Relaxed structures: F-43m AlP(110) on Fdd2 Sr3P4(010)

4 cells of AlP(110) on 2 of Sr3P4(010), with [1-10] along [101]; the film is strained by +2.0% and −3.3% in the plane and +0.6% along its normal. The learned potential PET-MAD placed the film on the substrate, for up to three pairs of terminations. DFT then relaxed up to 6 Å on each side of the interface, with the rest of the substrate held and the rest of the film rigid, and the same atoms of each slab alone.

The interface (40 Al, 88 P and 36 Sr atoms), relaxed in r2SCAN+rVV10:
164
Lattice="2.9185 7.1356 0 -8.7556 7.1356 0 0 0 57.6" pbc="T T F"
Sr -0.114 0.204 6.704
Sr -3.033 7.34 6.704
P -5.947 8.416 6.682
P -0.11 8.416 6.682
P -4.349 4.746 7.895
P 1.488 4.746 7.895
P -7.279 9.612 7.994
P -1.442 9.612 7.994
Sr -1.486 3.476 8.182
Sr -4.405 10.611 8.182
P -2.983 5.839 9.333
P -5.901 12.974 9.333
Sr -5.869 7.068 9.443
Sr -0.032 7.068 9.443
Sr -7.281 10.682 10.927
Sr -1.443 10.682 10.927
P -1.505 2.248 11.03
P -4.424 9.384 11.03
P -5.847 8.287 12.343
P -0.009 8.287 12.343
P -5.846 5.984 12.383
P -0.009 5.984 12.383
Sr -2.94 7.136 12.363
Sr 2.897 7.136 12.363
P -4.433 4.876 13.699
P 1.404 4.876 13.699
Sr -1.451 3.6 13.781
Sr -4.37 10.736 13.781
Sr -5.829 7.168 15.284
Sr 0.008 7.168 15.284
P -0.055 1.308 15.366
P -2.974 8.444 15.366
P -1.469 2.417 16.682
Sr 1.438 3.568 16.702
P -1.469 4.719 16.721
P -4.387 9.552 16.682
Sr -1.481 10.703 16.702
P -4.387 11.854 16.721
P -5.892 5.827 18.038
P -0.055 5.827 18.038
Sr -2.911 7.103 18.12
Sr -5.829 14.239 18.12
Sr -1.451 3.535 19.623
Sr -4.37 10.671 19.623
P -7.352 9.395 19.705
P -1.515 9.395 19.705
P -0.009 1.151 21.021
Sr -5.859 7.136 21.041
Sr -0.022 7.136 21.041
P -2.928 8.287 21.021
P -2.928 5.984 21.06
P -5.846 13.12 21.06
P -1.515 4.876 22.377
P -4.433 12.012 22.377
Sr -4.37 3.6 22.459
Sr 1.467 3.6 22.459
Sr 0.008 0.033 23.962
Sr -2.911 7.168 23.962
P -5.892 8.444 24.044
P -0.055 8.444 24.044
Sr -1.481 3.568 25.38
P -4.387 4.719 25.399
P 1.45 4.719 25.399
P -7.306 9.552 25.36
P -1.469 9.552 25.36
Sr -4.4 10.703 25.38
P -2.971 5.82 26.728
P -5.892 12.959 26.717
Sr -5.824 7.111 26.781
Sr -0.003 7.105 26.79
Sr 1.413 3.465 28.24
Sr -1.507 10.666 28.311
P -1.552 2.224 28.363
P -4.437 9.439 28.417
P -5.935 6.035 29.64
P -0.104 6.007 29.646
Sr 2.838 7.028 29.727
Sr -2.988 7.125 29.748
P -5.905 8.283 29.683
P -0.02 8.279 29.773
P 1.136 4.724 30.929
Sr -1.644 3.675 31.009
P -4.683 4.99 31.147
Sr -4.645 10.676 31.234
P -1.933 7.249 33.018
P -6.857 9.313 33.168
P -5.371 12.867 33.222
Al 1.362 4.491 33.322
Al -3.914 5.88 33.275
P -3.176 3.664 33.482
Al -2.061 9.429 33.72
Al 0.193 0.775 33.798
Al -0.686 6.993 35.103
P -0.018 4.772 35.227
P -5.136 6.544 35.205
Al -5.73 8.817 35.185
P -3.722 10.115 35.209
Al -4.205 12.425 35.219
P 1.388 8.27 35.3
Al -1.96 3.429 35.391
P -1.849 7.438 37.149
Al -0.207 0.737 37.229
P -3.334 3.879 37.242
Al 1.254 4.356 37.189
Al -3.866 6.16 37.172
P -6.973 9.202 37.18
Al -2.414 9.709 37.191
P -5.484 12.745 37.193
Al -2.038 3.457 39.139
P -0.038 4.753 39.139
P -5.146 6.537 39.139
Al -0.579 7.024 39.139
P 1.421 8.32 39.139
Al -5.686 8.808 39.139
P -3.687 10.104 39.139
Al -4.227 12.376 39.139
Al -0.214 0.781 41.083
P -3.322 3.861 41.083
Al 1.246 4.348 41.083
Al -3.862 6.132 41.083
P -1.862 7.428 41.083
P -6.97 9.212 41.083
Al -2.403 9.7 41.083
P -5.511 12.78 41.083
Al -2.038 3.457 43.026
P -0.038 4.753 43.027
P -5.146 6.537 43.027
Al -0.579 7.024 43.026
P 1.421 8.32 43.027
Al -5.686 8.808 43.026
P -3.687 10.104 43.027
Al -4.227 12.376 43.026
Al -0.214 0.781 44.97
P -3.322 3.861 44.97
Al 1.246 4.348 44.97
Al -3.862 6.132 44.97
P -1.862 7.428 44.97
P -6.97 9.212 44.97
Al -2.403 9.7 44.97
P -5.511 12.78 44.97
Al -2.022 3.452 46.887
P -0.014 4.744 46.929
P -5.122 6.528 46.929
Al -0.563 7.019 46.887
P 1.445 8.312 46.929
Al -5.67 8.803 46.887
P -3.662 10.096 46.929
Al -4.211 12.371 46.887
P -3.322 3.851 48.834
P -1.863 7.419 48.834
P -6.97 9.203 48.834
P -5.511 12.771 48.834
Al -0.218 0.768 48.931
Al 1.241 4.335 48.931
Al -3.867 6.119 48.931
Al -2.407 9.687 48.931
Al -1.651 3.313 50.359
Al -0.191 6.881 50.359
Al -5.299 8.665 50.359
Al -3.839 12.233 50.359
P -1.353 1.125 50.974
P 0.106 4.692 50.974
P -5.002 6.476 50.974
P -3.542 10.044 50.974

The strained slab of F-43m AlP(110) alone (40 Al and 40 P atoms), relaxed in r2SCAN+rVV10:
80
Lattice="2.9185 7.1356 0 -8.7556 7.1356 0 0 0 32" pbc="T T F"
P -3.206 3.803 7.061
P -1.747 7.37 7.061
P -6.854 9.154 7.061
P -5.395 12.722 7.061
Al 0.134 0.646 7.672
Al 1.593 4.214 7.672
Al -3.514 5.998 7.672
Al -2.055 9.566 7.672
Al -2.075 3.448 9.107
Al -0.616 7.016 9.107
Al -5.724 8.8 9.106
Al -4.264 12.368 9.107
P -0.069 4.744 9.21
P -5.176 6.527 9.21
P 1.39 8.311 9.21
P -3.717 10.095 9.21
P -3.32 3.849 11.116
P -1.861 7.417 11.117
P -6.968 9.2 11.116
P -5.509 12.768 11.117
Al -0.225 0.776 11.159
Al 1.235 4.343 11.159
Al -3.873 6.127 11.159
Al -2.413 9.695 11.159
Al -2.062 3.45 13.084
P -0.062 4.746 13.084
P -5.17 6.53 13.084
Al -0.603 7.018 13.084
P 1.397 8.314 13.084
Al -5.71 8.802 13.084
P -3.711 10.098 13.084
Al -4.251 12.37 13.084
Al -0.238 0.774 15.027
P -3.346 3.854 15.028
Al 1.222 4.342 15.027
Al -3.886 6.126 15.027
P -1.886 7.422 15.028
P -6.994 9.206 15.028
Al -2.427 9.694 15.027
P -5.535 12.774 15.028
Al -2.062 3.45 16.971
P -0.062 4.746 16.971
P -5.17 6.53 16.971
Al -0.603 7.018 16.971
P 1.397 8.314 16.971
Al -5.71 8.802 16.971
P -3.711 10.098 16.971
Al -4.251 12.37 16.971
Al -0.238 0.774 18.915
P -3.346 3.854 18.915
Al 1.222 4.342 18.915
Al -3.886 6.126 18.915
P -1.886 7.422 18.915
P -6.994 9.206 18.915
Al -2.427 9.694 18.915
P -5.535 12.774 18.915
Al -2.046 3.445 20.831
Al -0.587 7.013 20.831
Al -5.694 8.797 20.831
Al -4.235 12.365 20.831
P -0.038 4.738 20.874
P -5.146 6.522 20.874
P 1.421 8.306 20.874
P -3.686 10.09 20.874
P -3.346 3.845 22.779
P -1.887 7.413 22.779
P -6.994 9.197 22.779
P -5.535 12.764 22.779
Al -0.242 0.761 22.876
Al 1.217 4.329 22.876
Al -3.891 6.113 22.876
Al -2.431 9.681 22.876
Al -1.675 3.307 24.304
Al -0.215 6.875 24.304
Al -5.323 8.659 24.304
Al -3.863 12.226 24.304
P 0.082 4.686 24.918
P -5.026 6.47 24.918
P 1.541 8.254 24.918
P -3.566 10.038 24.918
